Relaxed structures from a DFT study of Pt(MeCp)Me3 adsorbed on bare Ru(0001)

They can include metastable forms and reference structures, such as a clean host or a free molecule. Learned potentials proposed many of the starting structures, and made any amorphous part.

A slab (C9H16PtRu64), relaxed in r2SCAN+rVV10 with the first 32 atoms held:
90
Lattice="10.788 0 0 -5.394 9.3427 0 0 0 27" pbc="T T F"
Ru 0 1.557 5
Ru 2.697 1.557 5
Ru 5.394 1.557 5
Ru 8.091 1.557 5
Ru -1.349 3.893 5
Ru 1.349 3.893 5
Ru 4.045 3.893 5
Ru 6.743 3.893 5
Ru -2.697 6.229 5
Ru 0 6.229 5
Ru 2.697 6.229 5
Ru 5.394 6.229 5
Ru -4.045 8.564 5
Ru -1.349 8.564 5
Ru 1.349 8.564 5
Ru 4.045 8.564 5
Ru 1.349 0.779 7.126
Ru 4.045 0.779 7.126
Ru 6.743 0.779 7.126
Ru 9.44 0.779 7.126
Ru 0 3.114 7.126
Ru 2.697 3.114 7.126
Ru 5.394 3.114 7.126
Ru 8.091 3.114 7.126
Ru -1.349 5.45 7.126
Ru 1.349 5.45 7.126
Ru 4.045 5.45 7.126
Ru 6.743 5.45 7.126
Ru -2.697 7.786 7.126
Ru 0 7.786 7.126
Ru 2.697 7.786 7.126
Ru 5.394 7.786 7.126
Ru 8.102 1.56 9.244
Ru -1.348 3.896 9.242
Ru 4.064 3.891 9.247
Ru -2.689 6.224 9.249
Ru 0.006 6.218 9.24
Ru 2.708 6.223 9.24
Ru 5.4 6.223 9.234
Ru -4.052 8.559 9.228
Ru 1.362 8.568 9.227
Ru 4.055 8.559 9.23
Ru 2.722 1.55 9.255
Ru -0.005 1.553 9.251
Ru 5.391 1.552 9.264
Ru 1.352 3.896 9.258
Ru 6.753 3.885 9.261
Ru -1.346 8.565 9.258
Ru 1.375 0.818 11.283
Ru 4.087 0.784 11.329
Ru 6.73 0.798 11.294
Ru 9.448 0.763 11.323
Ru 0.03 3.118 11.317
Ru 2.692 3.101 11.318
Ru 5.407 3.102 11.295
Ru 8.081 3.144 11.292
Ru 4.072 5.421 11.281
Ru 6.765 5.428 11.289
Ru -1.351 5.472 11.324
Ru 1.342 5.468 11.285
Ru -2.733 7.744 11.294
Ru 0.013 7.752 11.291
Ru 2.67 7.768 11.325
Ru 5.401 7.778 11.376
C 1.386 2.384 13.024
C 9.579 0.276 13.431
H 0.478 2.903 13.419
Pt -1.405 8.024 13.419
C 2.868 9.007 13.401
H 1.403 1.371 13.469
H 2.255 2.923 13.464
C 4.42 7.278 13.458
C 2.978 7.569 13.47
C 5.152 8.505 13.484
H 7.354 0.193 13.693
H 4.815 6.336 13.826
H 2.043 5.659 13.858
H -4.642 8.588 13.906
H 9.743 1.209 13.96
H 0.991 7.058 14.127
H 3.932 1.193 14.209
C 2.017 6.696 14.224
C 3.971 0.243 14.747
H -1.367 5.829 14.813
C -1.667 6.844 15.078
H 4.899 0.193 15.323
H 2.278 6.673 15.29
H -2.731 6.856 15.329
H 3.124 0.158 15.433
H -1.092 7.203 15.934

A slab (C9H16PtRu64), relaxed in r2SCAN+rVV10 with the first 32 atoms held:
90
Lattice="10.788 0 0 -5.394 9.3427 0 0 0 27" pbc="T T F"
Ru 0 1.557 5
Ru 2.697 1.557 5
Ru 5.394 1.557 5
Ru 8.091 1.557 5
Ru -1.349 3.893 5
Ru 1.349 3.893 5
Ru 4.045 3.893 5
Ru 6.743 3.893 5
Ru -2.697 6.229 5
Ru 0 6.229 5
Ru 2.697 6.229 5
Ru 5.394 6.229 5
Ru -4.045 8.564 5
Ru -1.349 8.564 5
Ru 1.349 8.564 5
Ru 4.045 8.564 5
Ru 1.349 0.779 7.126
Ru 4.045 0.779 7.126
Ru 6.743 0.779 7.126
Ru 9.44 0.779 7.126
Ru 0 3.114 7.126
Ru 2.697 3.114 7.126
Ru 5.394 3.114 7.126
Ru 8.091 3.114 7.126
Ru -1.349 5.45 7.126
Ru 1.349 5.45 7.126
Ru 4.045 5.45 7.126
Ru 6.743 5.45 7.126
Ru -2.697 7.786 7.126
Ru 0 7.786 7.126
Ru 2.697 7.786 7.126
Ru 5.394 7.786 7.126
Ru 2.707 1.554 9.237
Ru 5.402 1.553 9.244
Ru 8.1 1.552 9.245
Ru 4.053 3.885 9.236
Ru 6.756 3.88 9.244
Ru -2.677 6.217 9.226
Ru 5.395 6.219 9.244
Ru -4.038 8.57 9.241
Ru -1.33 8.559 9.245
Ru 1.356 8.559 9.247
Ru 0.01 1.556 9.252
Ru -1.336 3.905 9.261
Ru 1.342 3.898 9.253
Ru -0.004 6.209 9.258
Ru 2.703 6.222 9.25
Ru 4.056 8.559 9.25
Ru 1.363 0.744 11.279
Ru 9.432 0.738 11.287
Ru 4.068 0.799 11.287
Ru 6.745 0.774 11.293
Ru 2.736 3.087 11.265
Ru 5.388 3.088 11.285
Ru 8.07 3.068 11.281
Ru 6.723 5.4 11.322
Ru 4.084 5.457 11.28
Ru -2.662 7.833 11.32
Ru 0.032 7.824 11.284
Ru 2.727 7.816 11.286
Ru 5.378 7.797 11.278
Ru -0.005 3.096 11.362
Ru 1.363 5.466 11.364
Ru -1.381 5.458 11.481
H 2.459 5.933 12.789
H 0.054 1.989 12.854
C -2.05 6.736 13.145
C -2.782 5.46 13.154
H 6.833 5.552 13.159
H -2.725 7.703 13.152
C 0.413 2.7 13.715
C 1.996 5.277 13.659
H 2.664 4.421 13.794
H 1.474 2.482 13.865
Pt -0.014 4.74 13.932
H 7.896 2.655 14.057
C -2.328 4.704 14.346
C -1.156 6.714 14.324
H 2.2 6.011 14.445
H -0.162 2.207 14.508
H -0.615 7.58 14.681
C 7.818 3.447 14.814
H 6.747 3.597 14.992
C -1.565 5.612 15.136
H 8.276 3.084 15.736
H 1.688 3.797 15.785
C 0.745 4.333 15.879
H -1.349 5.487 16.187
H 0.032 3.717 16.427
H 0.91 5.274 16.405

A slab (C9H16PtRu64), relaxed in r2SCAN+rVV10 with the first 32 atoms held:
90
Lattice="10.788 0 0 -5.394 9.3427 0 0 0 27" pbc="T T F"
Ru 0 1.557 5
Ru 2.697 1.557 5
Ru 5.394 1.557 5
Ru 8.091 1.557 5
Ru -1.349 3.893 5
Ru 1.349 3.893 5
Ru 4.045 3.893 5
Ru 6.743 3.893 5
Ru -2.697 6.229 5
Ru 0 6.229 5
Ru 2.697 6.229 5
Ru 5.394 6.229 5
Ru -4.045 8.564 5
Ru -1.349 8.564 5
Ru 1.349 8.564 5
Ru 4.045 8.564 5
Ru 1.349 0.779 7.126
Ru 4.045 0.779 7.126
Ru 6.743 0.779 7.126
Ru 9.44 0.779 7.126
Ru 0 3.114 7.126
Ru 2.697 3.114 7.126
Ru 5.394 3.114 7.126
Ru 8.091 3.114 7.126
Ru -1.349 5.45 7.126
Ru 1.349 5.45 7.126
Ru 4.045 5.45 7.126
Ru 6.743 5.45 7.126
Ru -2.697 7.786 7.126
Ru 0 7.786 7.126
Ru 2.697 7.786 7.126
Ru 5.394 7.786 7.126
Ru 0.006 1.55 9.24
Ru 2.701 1.554 9.25
Ru 8.103 1.551 9.248
Ru -1.347 3.892 9.238
Ru 1.358 3.892 9.24
Ru 4.051 3.891 9.246
Ru 6.752 3.891 9.238
Ru -2.693 6.22 9.238
Ru 0.01 6.221 9.249
Ru 5.406 6.224 9.243
Ru 4.058 8.565 9.25
Ru 5.404 1.551 9.256
Ru 2.702 6.221 9.253
Ru -4.046 8.558 9.251
Ru -1.34 8.558 9.256
Ru 1.351 8.563 9.254
Ru 1.358 0.801 11.29
Ru 4.049 0.777 11.295
Ru 6.742 0.794 11.292
Ru 9.447 0.825 11.288
Ru 0.001 3.116 11.299
Ru 2.682 3.092 11.289
Ru 5.408 3.067 11.279
Ru 8.117 3.091 11.288
Ru -1.32 5.442 11.288
Ru 1.313 5.425 11.289
Ru 4.036 5.43 11.316
Ru -2.654 7.799 11.275
Ru -0.012 7.777 11.293
Ru 2.67 7.803 11.303
Ru 5.408 7.805 11.344
Ru 6.747 5.448 11.39
H 2.355 7.692 13.277
C 5.83 5.048 13.453
C 6.678 6.244 13.506
C 4.426 5.495 13.569
C 4.414 6.948 13.629
C 5.78 7.413 13.617
H 6.149 4.05 13.726
H -3.069 6.269 13.8
H 3.594 4.861 13.851
H -4.692 8.411 13.891
C 3.223 7.765 13.992
H 3.473 8.817 14.12
H 2.758 7.382 14.906
Pt 5.575 6.062 15.628
H 4.897 3.673 16.336
H -2.767 6.457 16.371
H 6.667 3.881 16.495
C 5.692 4.328 16.696
C -3.711 6.788 16.807
H -3.767 7.878 16.795
H 4.126 7.799 16.878
H 3.354 6.185 16.963
C 4.293 6.735 17.061
H 5.577 4.496 17.765
H 6.999 6.426 17.831
H 4.688 6.599 18.067

A slab (C9H16PtRu64), relaxed in r2SCAN+rVV10 with the first 32 atoms held:
90
Lattice="10.788 0 0 -5.394 9.3427 0 0 0 27" pbc="T T F"
Ru 0 1.557 5
Ru 2.697 1.557 5
Ru 5.394 1.557 5
Ru 8.091 1.557 5
Ru -1.349 3.893 5
Ru 1.349 3.893 5
Ru 4.045 3.893 5
Ru 6.743 3.893 5
Ru -2.697 6.229 5
Ru 0 6.229 5
Ru 2.697 6.229 5
Ru 5.394 6.229 5
Ru -4.045 8.564 5
Ru -1.349 8.564 5
Ru 1.349 8.564 5
Ru 4.045 8.564 5
Ru 1.349 0.779 7.126
Ru 4.045 0.779 7.126
Ru 6.743 0.779 7.126
Ru 9.44 0.779 7.126
Ru 0 3.114 7.126
Ru 2.697 3.114 7.126
Ru 5.394 3.114 7.126
Ru 8.091 3.114 7.126
Ru -1.349 5.45 7.126
Ru 1.349 5.45 7.126
Ru 4.045 5.45 7.126
Ru 6.743 5.45 7.126
Ru -2.697 7.786 7.126
Ru 0 7.786 7.126
Ru 2.697 7.786 7.126
Ru 5.394 7.786 7.126
Ru 5.4 1.549 9.247
Ru 8.103 1.549 9.248
Ru 0.012 1.552 9.245
Ru 2.709 1.552 9.241
Ru -1.344 3.888 9.247
Ru 1.358 3.892 9.242
Ru 0.01 6.22 9.24
Ru 2.703 6.221 9.246
Ru -1.344 8.562 9.24
Ru 1.357 8.559 9.245
Ru 4.054 8.564 9.25
Ru 4.059 3.892 9.254
Ru 6.748 3.882 9.254
Ru -2.686 6.225 9.255
Ru 5.396 6.225 9.252
Ru -4.041 8.556 9.25
Ru 1.362 0.744 11.333
Ru 4.091 0.761 11.284
Ru 6.742 0.773 11.297
Ru 9.408 0.761 11.299
Ru -0.023 3.115 11.328
Ru 2.73 3.132 11.32
Ru 5.401 3.104 11.298
Ru 8.068 3.118 11.287
Ru 6.753 5.446 11.297
Ru -1.356 5.466 11.289
Ru 1.36 5.493 11.288
Ru 4.046 5.45 11.297
Ru -2.68 7.76 11.29
Ru -0.001 7.78 11.297
Ru 2.69 7.778 11.296
Ru 5.391 7.757 11.292
C 1.416 2.351 13.187
H 2.352 2.959 13.31
C 1.397 0.937 13.601
C 0.112 2.918 13.577
H 2.281 0.338 13.786
H -0.079 3.972 13.751
H 4.849 7.996 13.781
C -0.676 1.833 14.147
C 0.09 0.651 14.183
H 9.08 1.92 14.46
C 5.053 8.65 14.646
H 5.834 8.164 15.233
H 4.135 8.705 15.232
Pt 1.04 2.189 15.676
H 3.562 2.793 15.787
H 2.576 4.277 15.897
C 2.693 3.255 16.262
H -0.349 4.17 16.579
H 2.369 0.282 16.821
C 0.003 3.26 17.068
C 1.515 0.872 17.16
H 0.65 0.226 17.319
H 2.835 3.268 17.342
H -0.845 2.658 17.396
H 0.627 3.519 17.922
H 1.77 1.383 18.087

A slab (C9H16PtRu64), relaxed in r2SCAN+rVV10 with the first 32 atoms held:
90
Lattice="10.788 0 0 -5.394 9.3427 0 0 0 27" pbc="T T F"
Ru 0 1.557 5
Ru 2.697 1.557 5
Ru 5.394 1.557 5
Ru 8.091 1.557 5
Ru -1.349 3.893 5
Ru 1.349 3.893 5
Ru 4.045 3.893 5
Ru 6.743 3.893 5
Ru -2.697 6.229 5
Ru 0 6.229 5
Ru 2.697 6.229 5
Ru 5.394 6.229 5
Ru -4.045 8.564 5
Ru -1.349 8.564 5
Ru 1.349 8.564 5
Ru 4.045 8.564 5
Ru 1.349 0.779 7.126
Ru 4.045 0.779 7.126
Ru 6.743 0.779 7.126
Ru 9.44 0.779 7.126
Ru 0 3.114 7.126
Ru 2.697 3.114 7.126
Ru 5.394 3.114 7.126
Ru 8.091 3.114 7.126
Ru -1.349 5.45 7.126
Ru 1.349 5.45 7.126
Ru 4.045 5.45 7.126
Ru 6.743 5.45 7.126
Ru -2.697 7.786 7.126
Ru 0 7.786 7.126
Ru 2.697 7.786 7.126
Ru 5.394 7.786 7.126
Ru 0.013 1.55 9.244
Ru 5.404 1.553 9.247
Ru 8.097 1.55 9.248
Ru -1.339 3.885 9.248
Ru 4.055 3.887 9.248
Ru -2.688 6.224 9.246
Ru 2.707 6.223 9.242
Ru 5.4 6.223 9.247
Ru -4.035 8.563 9.244
Ru 1.357 8.56 9.243
Ru 4.052 8.558 9.245
Ru 2.704 1.552 9.252
Ru 1.355 3.89 9.25
Ru 6.748 3.886 9.251
Ru 0.011 6.226 9.253
Ru -1.34 8.557 9.252
Ru 1.323 0.754 11.291
Ru 4.061 0.759 11.323
Ru 6.765 0.778 11.293
Ru 9.447 0.777 11.297
Ru -0.019 3.113 11.289
Ru 2.689 3.13 11.324
Ru 5.433 3.133 11.289
Ru 8.093 3.107 11.299
Ru -1.34 5.447 11.296
Ru 6.741 5.447 11.297
Ru 1.342 5.465 11.292
Ru 4.063 5.463 11.294
Ru -2.704 7.762 11.293
Ru 0.014 7.766 11.292
Ru 2.699 7.781 11.3
Ru 5.397 7.786 11.296
H 3.607 0.43 13.238
H 2.124 2.793 13.203
H 4.921 1.634 13.751
H 3.71 3.55 13.803
H 0.314 0.21 14.146
C 4.224 0.861 14.078
C 2.713 3.199 14.075
H -3.02 7.634 14.083
H 4.784 0.026 14.507
H 2.132 4.032 14.476
C 0.794 0.385 15.101
C -3.142 7.579 15.171
Pt 2.783 1.584 15.351
H -3.856 6.773 15.361
H 5.088 2.915 15.558
H -2.184 7.298 15.611
C -3.649 8.864 15.726
H -0.111 2.317 15.777
C 0.555 1.491 15.977
C 4.31 2.636 16.269
H 3.898 3.541 16.717
C 2.11 0.109 16.972
H 4.747 2.006 17.045
C 1.361 1.327 17.13
H -2.594 9.03 17.686
H 1.404 1.994 17.977

A slab (C9H16PtRu64), relaxed in rev-vdW-DF2 with the first 32 atoms held:
90
Lattice="10.8452 0 0 -5.4226 9.3922 0 0 0 27.1431" pbc="T T F"
Ru 0 1.565 5.026
Ru 2.711 1.565 5.026
Ru 5.423 1.565 5.026
Ru 8.134 1.565 5.026
Ru -1.356 3.914 5.026
Ru 1.356 3.914 5.026
Ru 4.066 3.914 5.026
Ru 6.779 3.914 5.026
Ru -2.711 6.262 5.026
Ru 0 6.262 5.026
Ru 2.711 6.262 5.026
Ru 5.423 6.262 5.026
Ru -4.066 8.609 5.026
Ru -1.356 8.609 5.026
Ru 1.356 8.609 5.026
Ru 4.066 8.609 5.026
Ru 1.356 0.783 7.164
Ru 4.066 0.783 7.164
Ru 6.779 0.783 7.164
Ru 9.49 0.783 7.164
Ru 0 3.131 7.164
Ru 2.711 3.131 7.164
Ru 5.423 3.131 7.164
Ru 8.134 3.131 7.164
Ru -1.356 5.479 7.164
Ru 1.356 5.479 7.164
Ru 4.066 5.479 7.164
Ru 6.779 5.479 7.164
Ru -2.711 7.827 7.164
Ru 0 7.827 7.164
Ru 2.711 7.827 7.164
Ru 5.423 7.827 7.164
Ru 0.009 1.565 9.301
Ru 2.72 1.564 9.284
Ru 5.43 1.561 9.291
Ru 8.143 1.563 9.291
Ru -1.345 3.927 9.312
Ru 1.349 3.919 9.304
Ru 4.072 3.906 9.283
Ru 6.792 3.902 9.291
Ru -0.006 6.243 9.309
Ru -2.693 6.251 9.275
Ru 2.715 6.255 9.3
Ru 5.421 6.253 9.29
Ru -4.062 8.617 9.287
Ru -1.338 8.604 9.292
Ru 1.361 8.603 9.293
Ru 4.077 8.605 9.297
Ru 1.373 0.747 11.339
Ru 9.479 0.745 11.347
Ru 4.086 0.804 11.348
Ru 2.753 3.102 11.327
Ru 5.415 3.107 11.345
Ru 8.113 3.081 11.342
Ru 4.107 5.484 11.34
Ru 5.407 7.838 11.338
Ru 0.033 7.867 11.346
Ru 2.738 7.86 11.346
Ru 6.781 0.779 11.354
Ru -0.007 3.115 11.428
Ru 6.757 5.43 11.379
Ru 1.367 5.496 11.431
Ru -2.678 7.875 11.376
Ru -1.39 5.486 11.541
H 0.059 1.996 12.921
H 2.479 5.978 12.852
C -2.809 5.497 13.222
H 6.856 5.591 13.229
C -2.076 6.778 13.208
H -2.758 7.75 13.221
C 1.998 5.327 13.731
C 0.415 2.722 13.784
H 1.484 2.512 13.938
H 2.673 4.471 13.889
Pt -0.02 4.773 13.992
H 7.879 2.698 14.133
C -2.352 4.743 14.419
C -1.175 6.76 14.384
H 2.184 6.082 14.514
H -0.167 2.23 14.584
H -0.625 7.633 14.735
C 7.844 3.491 14.904
H 6.775 3.66 15.124
C -1.575 5.654 15.203
H 8.33 3.11 15.814
H 1.687 3.817 15.864
C 0.741 4.364 15.955
H -1.362 5.538 16.263
H 0.016 3.752 16.507
H 0.914 5.313 16.48

A slab (C9H16PtRu64), relaxed in vdW-DF2 with the first 32 atoms held:
90
Lattice="11.1785 0 0 -5.5893 9.6809 0 0 0 27.9774" pbc="T T F"
Ru 0 1.613 5.181
Ru 2.795 1.613 5.181
Ru 5.589 1.613 5.181
Ru 8.384 1.613 5.181
Ru -1.398 4.034 5.181
Ru 1.398 4.034 5.181
Ru 4.191 4.034 5.181
Ru 6.987 4.034 5.181
Ru -2.795 6.455 5.181
Ru 0 6.455 5.181
Ru 2.795 6.455 5.181
Ru 5.589 6.455 5.181
Ru -4.191 8.874 5.181
Ru -1.398 8.874 5.181
Ru 1.398 8.874 5.181
Ru 4.191 8.874 5.181
Ru 1.398 0.807 7.384
Ru 4.191 0.807 7.384
Ru 6.987 0.807 7.384
Ru 9.782 0.807 7.384
Ru 0 3.227 7.384
Ru 2.795 3.227 7.384
Ru 5.589 3.227 7.384
Ru 8.384 3.227 7.384
Ru -1.398 5.647 7.384
Ru 1.398 5.647 7.384
Ru 4.191 5.647 7.384
Ru 6.987 5.647 7.384
Ru -2.795 8.068 7.384
Ru 0 8.068 7.384
Ru 2.795 8.068 7.384
Ru 5.589 8.068 7.384
Ru 0.012 1.61 9.579
Ru 2.8 1.601 9.552
Ru 5.595 1.612 9.579
Ru 8.394 1.608 9.581
Ru -1.391 4.039 9.584
Ru 1.398 4.034 9.596
Ru 4.206 4.037 9.555
Ru 6.991 4.038 9.584
Ru -2.789 6.45 9.578
Ru 0.004 6.447 9.578
Ru 2.801 6.444 9.581
Ru 5.599 6.444 9.588
Ru -4.181 8.868 9.585
Ru -1.389 8.871 9.577
Ru 1.407 8.868 9.584
Ru 4.193 8.872 9.585
Ru 1.397 0.838 11.696
Ru 4.206 0.841 11.687
Ru 6.984 0.802 11.697
Ru 9.793 0.811 11.699
Ru -0.001 3.211 11.737
Ru 2.845 3.195 11.705
Ru 5.568 3.21 11.687
Ru 8.392 3.177 11.678
Ru 1.413 5.648 11.742
Ru 4.165 5.628 11.701
Ru -2.806 8.094 11.739
Ru 0.053 8.093 11.688
Ru 2.79 8.054 11.702
Ru 5.542 8.086 11.68
Ru -1.407 5.626 11.763
Ru 6.973 5.646 11.79
Pt 1.612 3.871 14.023
C -1.914 5.78 14.049
C -1.815 7.219 14.027
C -3.132 7.782 14.019
C 7.106 6.658 14.125
C 7.837 5.446 14.189
H -0.907 7.776 14.217
H 7.857 3.282 14.444
H 6.072 6.765 14.419
H -3.366 8.782 14.356
H -1.139 5.15 14.455
H 6.284 4.032 14.739
C 7.361 4.17 14.848
H -0.764 2.963 14.876
H 0.924 6.255 15.026
H 3.206 2.011 15.088
H 3.987 3.619 15.215
C 0.223 2.889 15.331
H 2.674 5.986 15.264
H 0.524 1.844 15.396
C 3.071 3.053 15.376
C 1.681 5.547 15.357
H 7.595 4.213 15.92
H 0.242 3.357 16.315
H 2.734 3.138 16.407
H 1.494 5.225 16.381

A slab (C9H16PtRu64), relaxed in rev-vdW-DF2 with the first 32 atoms held:
90
Lattice="10.8452 0 0 -5.4226 9.3922 0 0 0 27.1431" pbc="T T F"
Ru 0 1.565 5.026
Ru 2.711 1.565 5.026
Ru 5.423 1.565 5.026
Ru 8.134 1.565 5.026
Ru -1.356 3.914 5.026
Ru 1.356 3.914 5.026
Ru 4.066 3.914 5.026
Ru 6.779 3.914 5.026
Ru -2.711 6.262 5.026
Ru 0 6.262 5.026
Ru 2.711 6.262 5.026
Ru 5.423 6.262 5.026
Ru -4.066 8.609 5.026
Ru -1.356 8.609 5.026
Ru 1.356 8.609 5.026
Ru 4.066 8.609 5.026
Ru 1.356 0.783 7.164
Ru 4.066 0.783 7.164
Ru 6.779 0.783 7.164
Ru 9.49 0.783 7.164
Ru 0 3.131 7.164
Ru 2.711 3.131 7.164
Ru 5.423 3.131 7.164
Ru 8.134 3.131 7.164
Ru -1.356 5.479 7.164
Ru 1.356 5.479 7.164
Ru 4.066 5.479 7.164
Ru 6.779 5.479 7.164
Ru -2.711 7.827 7.164
Ru 0 7.827 7.164
Ru 2.711 7.827 7.164
Ru 5.423 7.827 7.164
Ru -0.005 1.562 9.299
Ru 2.735 1.558 9.301
Ru 5.419 1.56 9.311
Ru 8.143 1.569 9.291
Ru -1.357 3.918 9.29
Ru 1.358 3.918 9.303
Ru 4.084 3.914 9.294
Ru 6.789 3.906 9.308
Ru -2.705 6.258 9.297
Ru 0.006 6.251 9.287
Ru 2.721 6.258 9.289
Ru 5.428 6.257 9.283
Ru -4.074 8.606 9.277
Ru -1.354 8.611 9.302
Ru 1.369 8.614 9.276
Ru 4.076 8.604 9.28
Ru 1.383 0.822 11.345
Ru 4.091 5.449 11.342
Ru 1.349 5.497 11.344
Ru 4.107 0.778 11.387
Ru 6.763 0.803 11.355
Ru 9.497 0.77 11.383
Ru 0.028 3.136 11.377
Ru 2.707 3.121 11.376
Ru 5.435 3.121 11.356
Ru 8.125 3.159 11.353
Ru -1.357 5.503 11.385
Ru 6.797 5.456 11.351
Ru -2.74 7.791 11.355
Ru 0.009 7.794 11.353
Ru 2.685 7.81 11.393
Ru 5.428 7.821 11.438
C 1.396 2.398 13.08
C 9.629 0.284 13.494
H 1.419 1.379 13.533
H 0.484 2.92 13.486
H 2.274 2.943 13.52
C 4.465 7.329 13.529
C 3.015 7.609 13.545
Pt -1.412 8.04 13.503
C 5.188 8.568 13.547
C 2.891 9.05 13.472
H 7.399 0.182 13.776
H 4.872 6.39 13.911
H 9.787 1.223 14.031
H 2.106 5.687 13.98
H -4.659 8.663 13.975
H 1.029 7.086 14.225
C 2.067 6.737 14.326
H 3.955 1.149 14.359
C 3.983 0.183 14.882
H -1.4 5.799 14.851
C -1.697 6.816 15.142
H 2.336 6.745 15.399
H -2.771 6.832 15.387
H 4.91 0.112 15.474
H 3.118 0.083 15.557
H -1.118 7.153 16.015

A slab (C9H16PtRu64), relaxed in vdW-DF2 with the first 32 atoms held:
90
Lattice="11.1785 0 0 -5.5893 9.6809 0 0 0 27.9774" pbc="T T F"
Ru 0 1.613 5.181
Ru 2.795 1.613 5.181
Ru 5.589 1.613 5.181
Ru 8.384 1.613 5.181
Ru -1.398 4.034 5.181
Ru 1.398 4.034 5.181
Ru 4.191 4.034 5.181
Ru 6.987 4.034 5.181
Ru -2.795 6.455 5.181
Ru 0 6.455 5.181
Ru 2.795 6.455 5.181
Ru 5.589 6.455 5.181
Ru -4.191 8.874 5.181
Ru -1.398 8.874 5.181
Ru 1.398 8.874 5.181
Ru 4.191 8.874 5.181
Ru 1.398 0.807 7.384
Ru 4.191 0.807 7.384
Ru 6.987 0.807 7.384
Ru 9.782 0.807 7.384
Ru 0 3.227 7.384
Ru 2.795 3.227 7.384
Ru 5.589 3.227 7.384
Ru 8.384 3.227 7.384
Ru -1.398 5.647 7.384
Ru 1.398 5.647 7.384
Ru 4.191 5.647 7.384
Ru 6.987 5.647 7.384
Ru -2.795 8.068 7.384
Ru 0 8.068 7.384
Ru 2.795 8.068 7.384
Ru 5.589 8.068 7.384
Ru -0.011 1.61 9.585
Ru 2.82 1.611 9.586
Ru 5.584 1.608 9.587
Ru 8.397 1.614 9.579
Ru -1.399 4.035 9.581
Ru 1.405 4.032 9.589
Ru 4.205 4.033 9.564
Ru 6.997 4.026 9.592
Ru -2.787 6.449 9.581
Ru 0.004 6.446 9.571
Ru 2.802 6.457 9.58
Ru 5.596 6.453 9.578
Ru -4.202 8.867 9.579
Ru -1.396 8.871 9.587
Ru 1.415 8.871 9.568
Ru 4.194 8.867 9.576
Ru 1.439 0.828 11.667
Ru 4.231 0.803 11.72
Ru 6.959 0.835 11.681
Ru 9.784 0.796 11.732
Ru 2.767 3.205 11.738
Ru 5.59 3.215 11.696
Ru 8.364 3.249 11.699
Ru 0.025 3.254 11.711
Ru 4.204 5.592 11.672
Ru 7.002 5.621 11.695
Ru -1.398 5.663 11.728
Ru 1.388 5.664 11.679
Ru -2.82 8.022 11.713
Ru 0.013 8.032 11.709
Ru 2.77 8.047 11.768
Ru 5.596 8.048 11.772
C 1.542 2.586 13.615
H 0.605 3.067 13.948
Pt -1.442 8.217 13.947
C 9.898 0.315 13.979
H 1.544 1.555 13.989
H 2.362 3.114 14.122
C 4.694 7.688 14.114
C 3.237 7.891 14.131
C 5.339 8.947 14.058
C 3.034 9.307 14.062
H 7.684 0.113 14.292
H -4.81 9.114 14.335
H 10.039 1.304 14.395
H 5.168 6.763 14.41
H 2.435 5.904 14.52
H 1.261 7.213 14.721
H 4.04 1.031 14.918
C 2.306 6.936 14.859
H -1.379 5.887 15.223
C 4.107 0.063 15.413
C -1.637 6.884 15.578
H -2.68 6.911 15.902
H 2.525 6.961 15.935
H -0.553 9.676 15.983
H -2.334 9.591 16.078
H -0.984 7.184 16.399
